Relaxed structures from a DFT study of CH4 adsorbed on Al-terminated RuAl(100) precovered with 7.4 CH3 per nm²

They can include metastable forms and reference structures, such as a clean host or a free molecule. Learned potentials proposed many of the starting structures, and made any amorphous part.

A slab (Al48C9H28Ru36), relaxed in rev-vdW-DF2 with the first 48 atoms held:
121
Lattice="10.7907 0 0 -4.1503 9.9606 0 0 0 27.5" pbc="T T F"
Al 0 0 6
Al 4.15 0.83 6
Al 8.3 1.66 6
Al 1.66 2.49 6
Al 5.81 3.32 6
Al -0.83 4.15 6
Al 3.32 4.98 6
Al 7.471 5.81 6
Al 0.83 6.64 6
Al 4.98 7.471 6
Al -1.66 8.3 6
Al 2.49 9.131 6
Ru 2.075 0.415 7.496
Ru 6.225 1.245 7.496
Ru -0.415 2.075 7.496
Ru 3.735 2.905 7.496
Ru 7.886 3.735 7.496
Ru 1.245 4.565 7.496
Ru 5.395 5.395 7.496
Ru -1.245 6.225 7.496
Ru 2.905 7.056 7.496
Ru 7.055 7.886 7.496
Ru 0.415 8.716 7.496
Ru 4.565 9.546 7.496
Al 0 0 8.993
Al 4.15 0.83 8.993
Al 8.3 1.66 8.993
Al 1.66 2.49 8.993
Al 5.81 3.32 8.993
Al -0.83 4.15 8.993
Al 3.32 4.98 8.993
Al 7.471 5.81 8.993
Al 0.83 6.64 8.993
Al 4.98 7.471 8.993
Al -1.66 8.3 8.993
Al 2.49 9.131 8.993
Ru 2.075 0.415 10.489
Ru 6.225 1.245 10.489
Ru -0.415 2.075 10.489
Ru 3.735 2.905 10.489
Ru 7.886 3.735 10.489
Ru 1.245 4.565 10.489
Ru 5.395 5.395 10.489
Ru -1.245 6.225 10.489
Ru 2.905 7.056 10.489
Ru 7.055 7.886 10.489
Ru 0.415 8.716 10.489
Ru 4.565 9.546 10.489
Al 4.149 0.828 11.971
Al 8.284 1.666 11.984
Al 1.635 2.504 11.972
Al 5.83 3.349 11.975
Al -0.809 4.139 11.993
Al 3.332 4.968 11.984
Al 7.472 5.812 12.011
Al 0.818 6.656 11.988
Al 4.961 7.486 11.993
Al -1.68 8.271 11.98
Al 2.512 9.113 11.972
Al -4.132 9.955 11.988
Ru 2.092 0.416 13.483
Ru 6.208 1.243 13.475
Ru -0.482 2.042 13.529
Ru 3.739 2.888 13.475
Ru 7.95 3.746 13.538
Ru 1.258 4.639 13.523
Ru 5.381 5.461 13.538
Ru -1.234 6.161 13.547
Ru 2.9 6.981 13.53
Ru 6.991 7.87 13.548
Ru 0.409 8.731 13.483
Ru 4.628 9.586 13.523
Al 1.628 2.511 14.7
Al 5.831 3.352 14.712
Al -1.683 8.267 14.724
Al 2.521 9.109 14.7
Al 0.074 0.013 15.088
Al 4.153 0.834 15.058
Al 8.219 1.649 15.088
Al -0.753 4.107 15.101
Al 3.342 4.902 15.086
Al 7.466 5.803 15.096
Al 0.814 6.715 15.09
Al 4.909 7.527 15.104
C 7.825 1.563 17.05
C 3.415 4.497 17.046
C 0.411 0.132 17.056
C 4.171 0.863 17.051
C -0.437 3.945 17.067
C 7.404 5.71 17.088
C 0.794 7.065 17.059
C 4.64 7.752 17.072
H 2.998 3.495 17.248
H 7.06 0.795 17.259
H 0.836 1.115 17.323
H 0.641 3.821 17.267
H 1.535 7.838 17.33
H 4.099 8.692 17.277
H 4.744 1.717 17.446
H 7.41 2.519 17.417
H 4.457 4.478 17.412
H -0.193 7.441 17.387
H -3.009 9.33 17.383
H 3.155 0.935 17.471
H -0.95 3.075 17.498
H 7.845 4.773 17.457
H 6.369 5.758 17.457
H 4.046 6.935 17.504
H 0.472 9.91 17.471
H -0.759 4.835 17.626
H 7.956 6.537 17.569
H 5.587 7.806 17.627
H 8.698 1.33 17.676
H 2.864 5.209 17.677
H 1.017 6.179 17.669
H 6.151 9.956 17.669
H 2.597 2.735 19.728
H 0.833 3.039 19.796
H 1.459 1.368 19.94
C 1.651 2.42 20.184
H 1.715 2.536 21.272

A slab (Al48C9H28Ru36), relaxed in rev-vdW-DF2 with the first 48 atoms held:
121
Lattice="10.7907 0 0 -4.1503 9.9606 0 0 0 27.5" pbc="T T F"
Al 0 0 6
Al 4.15 0.83 6
Al 8.3 1.66 6
Al 1.66 2.49 6
Al 5.81 3.32 6
Al -0.83 4.15 6
Al 3.32 4.98 6
Al 7.471 5.81 6
Al 0.83 6.64 6
Al 4.98 7.471 6
Al -1.66 8.3 6
Al 2.49 9.131 6
Ru 2.075 0.415 7.496
Ru 6.225 1.245 7.496
Ru -0.415 2.075 7.496
Ru 3.735 2.905 7.496
Ru 7.886 3.735 7.496
Ru 1.245 4.565 7.496
Ru 5.395 5.395 7.496
Ru -1.245 6.225 7.496
Ru 2.905 7.056 7.496
Ru 7.055 7.886 7.496
Ru 0.415 8.716 7.496
Ru 4.565 9.546 7.496
Al 0 0 8.993
Al 4.15 0.83 8.993
Al 8.3 1.66 8.993
Al 1.66 2.49 8.993
Al 5.81 3.32 8.993
Al -0.83 4.15 8.993
Al 3.32 4.98 8.993
Al 7.471 5.81 8.993
Al 0.83 6.64 8.993
Al 4.98 7.471 8.993
Al -1.66 8.3 8.993
Al 2.49 9.131 8.993
Ru 2.075 0.415 10.489
Ru 6.225 1.245 10.489
Ru -0.415 2.075 10.489
Ru 3.735 2.905 10.489
Ru 7.886 3.735 10.489
Ru 1.245 4.565 10.489
Ru 5.395 5.395 10.489
Ru -1.245 6.225 10.489
Ru 2.905 7.056 10.489
Ru 7.055 7.886 10.489
Ru 0.415 8.716 10.489
Ru 4.565 9.546 10.489
Al 4.149 0.828 11.971
Al 8.284 1.666 11.984
Al 1.635 2.504 11.972
Al 5.83 3.349 11.975
Al -0.809 4.139 11.993
Al 3.332 4.967 11.984
Al 7.472 5.811 12.011
Al 0.818 6.656 11.988
Al 4.961 7.486 11.993
Al -1.68 8.271 11.98
Al 2.512 9.113 11.972
Al -4.132 9.955 11.988
Ru 2.092 0.416 13.483
Ru 6.208 1.243 13.475
Ru -0.482 2.042 13.529
Ru 3.74 2.888 13.475
Ru 7.95 3.746 13.538
Ru 1.258 4.639 13.523
Ru 5.381 5.461 13.538
Ru -1.233 6.161 13.548
Ru 2.9 6.981 13.53
Ru 6.991 7.87 13.547
Ru 0.409 8.731 13.483
Ru 4.628 9.585 13.523
Al 1.628 2.511 14.7
Al 5.831 3.352 14.712
Al -1.683 8.267 14.723
Al 2.521 9.109 14.7
Al 0.074 0.012 15.087
Al 4.153 0.834 15.058
Al 8.219 1.649 15.088
Al -0.753 4.107 15.102
Al 3.342 4.902 15.086
Al 7.466 5.803 15.096
Al 0.814 6.715 15.09
Al 4.909 7.527 15.104
C 7.825 1.562 17.05
C 3.414 4.497 17.046
C 0.411 0.131 17.055
C 4.172 0.861 17.051
C -0.437 3.945 17.068
C 7.404 5.71 17.088
C 0.794 7.065 17.06
C 4.641 7.752 17.072
H 2.997 3.495 17.249
H 7.061 0.794 17.259
H 0.839 1.113 17.323
H 0.642 3.82 17.267
H 1.536 7.837 17.331
H 4.1 8.692 17.277
H 4.741 1.718 17.446
H 7.41 2.518 17.417
H 4.456 4.477 17.412
H -0.192 7.442 17.388
H -3.01 9.328 17.382
H 3.155 0.927 17.471
H -0.95 3.074 17.499
H 7.845 4.773 17.457
H 6.37 5.758 17.458
H 4.048 6.935 17.504
H 0.479 9.91 17.47
H -0.759 4.834 17.627
H 7.957 6.537 17.569
H 5.588 7.806 17.626
H 8.698 1.33 17.676
H 2.865 5.209 17.678
H 1.016 6.179 17.669
H 6.151 9.957 17.669
H 2.635 2.598 19.712
H 0.889 2.995 19.768
H 1.427 1.3 19.97
C 1.674 2.348 20.178
H 1.745 2.5 21.261

A slab (Al48C9H28Ru36), relaxed in rev-vdW-DF2 with the first 48 atoms held:
121
Lattice="10.7907 0 0 -4.1503 9.9606 0 0 0 27.5" pbc="T T F"
Al 0 0 6
Al 4.15 0.83 6
Al 8.3 1.66 6
Al 1.66 2.49 6
Al 5.81 3.32 6
Al -0.83 4.15 6
Al 3.32 4.98 6
Al 7.471 5.81 6
Al 0.83 6.64 6
Al 4.98 7.471 6
Al -1.66 8.3 6
Al 2.49 9.131 6
Ru 2.075 0.415 7.496
Ru 6.225 1.245 7.496
Ru -0.415 2.075 7.496
Ru 3.735 2.905 7.496
Ru 7.886 3.735 7.496
Ru 1.245 4.565 7.496
Ru 5.395 5.395 7.496
Ru -1.245 6.225 7.496
Ru 2.905 7.056 7.496
Ru 7.055 7.886 7.496
Ru 0.415 8.716 7.496
Ru 4.565 9.546 7.496
Al 0 0 8.993
Al 4.15 0.83 8.993
Al 8.3 1.66 8.993
Al 1.66 2.49 8.993
Al 5.81 3.32 8.993
Al -0.83 4.15 8.993
Al 3.32 4.98 8.993
Al 7.471 5.81 8.993
Al 0.83 6.64 8.993
Al 4.98 7.471 8.993
Al -1.66 8.3 8.993
Al 2.49 9.131 8.993
Ru 2.075 0.415 10.489
Ru 6.225 1.245 10.489
Ru -0.415 2.075 10.489
Ru 3.735 2.905 10.489
Ru 7.886 3.735 10.489
Ru 1.245 4.565 10.489
Ru 5.395 5.395 10.489
Ru -1.245 6.225 10.489
Ru 2.905 7.056 10.489
Ru 7.055 7.886 10.489
Ru 0.415 8.716 10.489
Ru 4.565 9.546 10.489
Al 10.766 0.014 11.972
Al 4.17 0.86 11.975
Al 8.321 1.649 11.993
Al 1.672 2.477 11.984
Al 5.811 3.322 12.012
Al -0.842 4.165 11.988
Al 3.301 4.995 11.993
Al 7.45 5.78 11.98
Al 0.852 6.623 11.972
Al 4.999 7.465 11.988
Al -1.662 8.298 11.97
Al 2.474 9.136 11.984
Ru 2.08 0.398 13.474
Ru 6.291 1.256 13.538
Ru -0.404 2.149 13.523
Ru 3.721 2.97 13.538
Ru 7.898 3.67 13.548
Ru 1.24 4.491 13.529
Ru 5.33 5.381 13.548
Ru -1.251 6.241 13.483
Ru 2.969 7.094 13.523
Ru 7.072 7.886 13.483
Ru 0.397 8.714 13.474
Ru 4.499 9.513 13.529
Al 10.759 0.021 14.699
Al 4.172 0.862 14.713
Al 7.448 5.777 14.723
Al 0.861 6.619 14.699
Al 8.379 1.616 15.105
Al 1.679 2.411 15.085
Al 5.806 3.314 15.095
Al -0.846 4.225 15.089
Al 3.249 5.035 15.105
Al 5.056 7.485 15.089
Al -1.658 8.304 15.058
Al 2.41 9.117 15.085
C 1.75 2.01 17.045
C 2.013 9.028 17.045
C 8.688 1.454 17.073
C 5.745 3.221 17.087
C -0.866 4.579 17.058
C 2.982 5.259 17.073
C 5.39 7.602 17.058
C -1.637 8.335 17.051
H 1.338 1.007 17.252
H 9.763 1.313 17.279
H -0.122 5.349 17.328
H 2.438 6.197 17.279
H 1.246 8.262 17.252
H 5.814 8.585 17.329
H 5.749 0.024 17.411
H 2.792 1.996 17.411
H -1.851 4.96 17.385
H 6.12 6.84 17.384
H -1.066 9.191 17.443
H 8.158 0.596 17.506
H 6.186 2.283 17.454
H 4.71 3.268 17.455
H 2.392 4.44 17.506
H -1.183 7.423 17.471
H -2.653 8.405 17.471
H 8.377 2.352 17.627
H 6.296 4.048 17.568
H 3.929 5.316 17.627
H 1.198 2.724 17.673
H -0.648 3.693 17.669
H 4.489 7.463 17.669
H 2.884 8.794 17.673
H 4.723 1.649 19.684
H 3.117 0.862 19.794
H 0.455 9.826 19.813
C 4.161 0.817 20.128
H 4.199 0.894 21.22

A slab (Al48C9H28Ru36), relaxed in rev-vdW-DF2 with the first 48 atoms held:
121
Lattice="10.7907 0 0 -4.1503 9.9606 0 0 0 27.5" pbc="T T F"
Al 0 0 6
Al 4.15 0.83 6
Al 8.3 1.66 6
Al 1.66 2.49 6
Al 5.81 3.32 6
Al -0.83 4.15 6
Al 3.32 4.98 6
Al 7.471 5.81 6
Al 0.83 6.64 6
Al 4.98 7.471 6
Al -1.66 8.3 6
Al 2.49 9.131 6
Ru 2.075 0.415 7.496
Ru 6.225 1.245 7.496
Ru -0.415 2.075 7.496
Ru 3.735 2.905 7.496
Ru 7.886 3.735 7.496
Ru 1.245 4.565 7.496
Ru 5.395 5.395 7.496
Ru -1.245 6.225 7.496
Ru 2.905 7.056 7.496
Ru 7.055 7.886 7.496
Ru 0.415 8.716 7.496
Ru 4.565 9.546 7.496
Al 0 0 8.993
Al 4.15 0.83 8.993
Al 8.3 1.66 8.993
Al 1.66 2.49 8.993
Al 5.81 3.32 8.993
Al -0.83 4.15 8.993
Al 3.32 4.98 8.993
Al 7.471 5.81 8.993
Al 0.83 6.64 8.993
Al 4.98 7.471 8.993
Al -1.66 8.3 8.993
Al 2.49 9.131 8.993
Ru 2.075 0.415 10.489
Ru 6.225 1.245 10.489
Ru -0.415 2.075 10.489
Ru 3.735 2.905 10.489
Ru 7.886 3.735 10.489
Ru 1.245 4.565 10.489
Ru 5.395 5.395 10.489
Ru -1.245 6.225 10.489
Ru 2.905 7.056 10.489
Ru 7.055 7.886 10.489
Ru 0.415 8.716 10.489
Ru 4.565 9.546 10.489
Al 4.151 0.832 12.012
Al 8.289 1.675 11.988
Al 1.641 2.505 11.993
Al 5.79 3.29 11.98
Al -0.808 4.133 11.972
Al 3.339 4.975 11.988
Al 7.469 5.808 11.97
Al 0.814 6.646 11.984
Al 4.956 7.484 11.972
Al -1.64 8.33 11.975
Al 2.511 9.119 11.993
Al -4.138 9.948 11.984
Ru 2.061 0.48 13.538
Ru 6.238 1.18 13.548
Ru -0.42 2.001 13.529
Ru 3.67 2.891 13.548
Ru 7.88 3.751 13.483
Ru 1.309 4.604 13.523
Ru 5.412 5.396 13.483
Ru -1.263 6.223 13.474
Ru 2.839 7.023 13.529
Ru 7.061 7.869 13.475
Ru 0.481 8.727 13.538
Ru 4.577 9.619 13.523
Al 5.788 3.287 14.723
Al -0.799 4.129 14.7
Al 4.949 7.491 14.7
Al -1.639 8.332 14.713
Al 4.146 0.824 15.095
Al 8.285 1.735 15.089
Al 1.589 2.545 15.105
Al 3.396 4.995 15.089
Al 7.473 5.814 15.058
Al 0.75 6.627 15.085
Al 2.569 9.086 15.105
Al 6.66 9.881 15.086
C 0.353 6.539 17.045
C 6.733 9.481 17.046
C 4.086 0.732 17.086
C 8.265 2.088 17.058
C 1.322 2.769 17.073
C 3.73 5.112 17.058
C 7.494 5.845 17.051
C 2.878 8.925 17.073
H 9.008 2.86 17.328
H 0.78 3.708 17.279
H -0.413 5.772 17.253
H 4.154 6.096 17.329
H 6.322 8.477 17.253
H 3.954 8.783 17.279
H 7.28 2.467 17.386
H 4.462 4.35 17.384
H -2.718 6.697 17.443
H -0.061 7.495 17.41
H -3.016 9.469 17.411
H 3.051 0.777 17.456
H 0.731 1.951 17.506
H 7.941 4.93 17.472
H 6.478 5.924 17.471
H 2.348 8.067 17.507
H 0.379 9.756 17.454
H 4.637 1.56 17.567
H 2.269 2.825 17.627
H 2.568 9.823 17.627
H 10.331 0.233 17.674
H 8.486 1.203 17.669
H 2.829 4.971 17.67
H 1.225 6.305 17.672
H -2.58 8.274 19.728
H -1.008 9.133 19.703
H -1.052 7.35 19.874
C -1.56 8.287 20.131
H -1.601 8.394 21.221

A slab (Al48C9H28Ru36), relaxed in rev-vdW-DF2 with the first 48 atoms held:
121
Lattice="10.7907 0 0 -4.1503 9.9606 0 0 0 27.5" pbc="T T F"
Al 0 0 6
Al 4.15 0.83 6
Al 8.3 1.66 6
Al 1.66 2.49 6
Al 5.81 3.32 6
Al -0.83 4.15 6
Al 3.32 4.98 6
Al 7.471 5.81 6
Al 0.83 6.64 6
Al 4.98 7.471 6
Al -1.66 8.3 6
Al 2.49 9.131 6
Ru 2.075 0.415 7.496
Ru 6.225 1.245 7.496
Ru -0.415 2.075 7.496
Ru 3.735 2.905 7.496
Ru 7.886 3.735 7.496
Ru 1.245 4.565 7.496
Ru 5.395 5.395 7.496
Ru -1.245 6.225 7.496
Ru 2.905 7.056 7.496
Ru 7.055 7.886 7.496
Ru 0.415 8.716 7.496
Ru 4.565 9.546 7.496
Al 0 0 8.993
Al 4.15 0.83 8.993
Al 8.3 1.66 8.993
Al 1.66 2.49 8.993
Al 5.81 3.32 8.993
Al -0.83 4.15 8.993
Al 3.32 4.98 8.993
Al 7.471 5.81 8.993
Al 0.83 6.64 8.993
Al 4.98 7.471 8.993
Al -1.66 8.3 8.993
Al 2.49 9.131 8.993
Ru 2.075 0.415 10.489
Ru 6.225 1.245 10.489
Ru -0.415 2.075 10.489
Ru 3.735 2.905 10.489
Ru 7.886 3.735 10.489
Ru 1.245 4.565 10.489
Ru 5.395 5.395 10.489
Ru -1.245 6.225 10.489
Ru 2.905 7.056 10.489
Ru 7.055 7.886 10.489
Ru 0.415 8.716 10.489
Ru 4.565 9.546 10.489
Al 4.151 0.831 12.012
Al 8.288 1.675 11.988
Al 1.641 2.505 11.993
Al 5.79 3.29 11.98
Al -0.808 4.133 11.972
Al 3.339 4.975 11.988
Al 7.469 5.808 11.97
Al 0.814 6.646 11.984
Al 4.956 7.484 11.972
Al -1.64 8.33 11.975
Al 2.511 9.119 11.993
Al -4.139 9.948 11.984
Ru 2.06 0.48 13.538
Ru 6.237 1.179 13.548
Ru -0.42 2.001 13.529
Ru 3.67 2.891 13.548
Ru 7.879 3.751 13.483
Ru 1.309 4.604 13.523
Ru 5.412 5.396 13.483
Ru -1.263 6.223 13.474
Ru 2.838 7.023 13.529
Ru 7.06 7.868 13.474
Ru 0.48 8.727 13.538
Ru 4.576 9.619 13.523
Al 5.788 3.287 14.723
Al -0.799 4.129 14.699
Al 4.949 7.491 14.699
Al -1.639 8.332 14.714
Al 4.146 0.824 15.095
Al 8.285 1.735 15.089
Al 1.589 2.545 15.105
Al 3.395 4.995 15.089
Al 7.473 5.813 15.057
Al 0.75 6.627 15.085
Al 2.568 9.086 15.105
Al 6.659 9.881 15.085
C 7.492 5.843 17.05
C 0.352 6.538 17.045
C 6.729 9.481 17.045
C 4.083 0.729 17.087
C 8.264 2.089 17.058
C 1.322 2.768 17.073
C 3.729 5.112 17.058
C 2.876 8.925 17.074
H 9.009 2.858 17.329
H 0.777 3.706 17.279
H -0.413 5.77 17.252
H 4.153 6.095 17.329
H 6.315 8.479 17.252
H 3.951 8.784 17.28
H 7.279 2.471 17.384
H 4.459 4.35 17.385
H -2.726 6.699 17.443
H -0.064 7.493 17.411
H -3.021 9.465 17.412
H 3.048 0.777 17.455
H 0.734 1.948 17.507
H 7.946 4.931 17.471
H 6.476 5.914 17.47
H 2.345 8.067 17.506
H 0.373 9.752 17.455
H 4.635 1.556 17.569
H 2.27 2.827 17.626
H 2.565 9.823 17.626
H 10.327 0.235 17.673
H 8.481 1.202 17.669
H 2.827 4.973 17.669
H 1.223 6.305 17.673
H -1.157 9.062 19.653
H -1.23 7.279 19.821
H -2.743 8.239 19.792
C -1.695 8.227 20.119
H -1.652 8.329 21.209

A slab (Al48C8H24Ru36), relaxed in rev-vdW-DF2 with the first 48 atoms held:
116
Lattice="10.7907 0 0 -4.1503 9.9606 0 0 0 27.5" pbc="T T F"
Al 0 0 6
Al 4.15 0.83 6
Al 8.3 1.66 6
Al 1.66 2.49 6
Al 5.81 3.32 6
Al -0.83 4.15 6
Al 3.32 4.98 6
Al 7.471 5.81 6
Al 0.83 6.64 6
Al 4.98 7.471 6
Al -1.66 8.3 6
Al 2.49 9.131 6
Ru 2.075 0.415 7.496
Ru 6.225 1.245 7.496
Ru -0.415 2.075 7.496
Ru 3.735 2.905 7.496
Ru 7.886 3.735 7.496
Ru 1.245 4.565 7.496
Ru 5.395 5.395 7.496
Ru -1.245 6.225 7.496
Ru 2.905 7.056 7.496
Ru 7.055 7.886 7.496
Ru 0.415 8.716 7.496
Ru 4.565 9.546 7.496
Al 0 0 8.993
Al 4.15 0.83 8.993
Al 8.3 1.66 8.993
Al 1.66 2.49 8.993
Al 5.81 3.32 8.993
Al -0.83 4.15 8.993
Al 3.32 4.98 8.993
Al 7.471 5.81 8.993
Al 0.83 6.64 8.993
Al 4.98 7.471 8.993
Al -1.66 8.3 8.993
Al 2.49 9.131 8.993
Ru 2.075 0.415 10.489
Ru 6.225 1.245 10.489
Ru -0.415 2.075 10.489
Ru 3.735 2.905 10.489
Ru 7.886 3.735 10.489
Ru 1.245 4.565 10.489
Ru 5.395 5.395 10.489
Ru -1.245 6.225 10.489
Ru 2.905 7.056 10.489
Ru 7.055 7.886 10.489
Ru 0.415 8.716 10.489
Ru 4.565 9.546 10.489
Al 10.766 0.014 11.972
Al 4.17 0.86 11.975
Al 8.321 1.649 11.993
Al 1.672 2.477 11.984
Al 5.811 3.322 12.012
Al -0.842 4.165 11.988
Al 3.301 4.995 11.993
Al 7.45 5.78 11.98
Al 0.852 6.623 11.972
Al 4.999 7.465 11.988
Al -1.662 8.298 11.97
Al 2.474 9.136 11.984
Ru 2.08 0.398 13.474
Ru 6.291 1.256 13.538
Ru -0.404 2.149 13.523
Ru 3.721 2.97 13.538
Ru 7.898 3.67 13.548
Ru 1.24 4.491 13.529
Ru 5.33 5.381 13.548
Ru -1.251 6.241 13.483
Ru 2.969 7.094 13.523
Ru 7.072 7.886 13.483
Ru 0.397 8.714 13.474
Ru 4.499 9.513 13.529
Al 10.759 0.021 14.699
Al 4.172 0.862 14.713
Al 7.448 5.777 14.723
Al 0.861 6.619 14.699
Al 8.379 1.616 15.105
Al 1.679 2.411 15.085
Al 5.806 3.314 15.095
Al -0.846 4.225 15.089
Al 3.249 5.035 15.105
Al 5.056 7.485 15.089
Al -1.658 8.304 15.058
Al 2.41 9.117 15.085
C 1.75 2.01 17.045
C 2.013 9.028 17.045
C 8.688 1.454 17.073
C 5.745 3.221 17.087
C -0.866 4.579 17.058
C 2.982 5.259 17.073
C 5.39 7.602 17.058
C -1.637 8.335 17.051
H 1.338 1.007 17.252
H 9.763 1.313 17.279
H -0.122 5.349 17.328
H 2.438 6.197 17.279
H 1.246 8.262 17.252
H 5.814 8.585 17.329
H 5.749 0.024 17.411
H 2.792 1.996 17.411
H -1.851 4.96 17.385
H 6.12 6.84 17.384
H -1.066 9.191 17.443
H 8.158 0.596 17.506
H 6.186 2.283 17.454
H 4.71 3.268 17.455
H 2.392 4.44 17.506
H -1.183 7.423 17.471
H -2.653 8.405 17.471
H 8.377 2.352 17.627
H 6.296 4.048 17.568
H 3.929 5.316 17.627
H 1.198 2.724 17.673
H -0.648 3.693 17.669
H 4.489 7.463 17.669
H 2.884 8.794 17.673
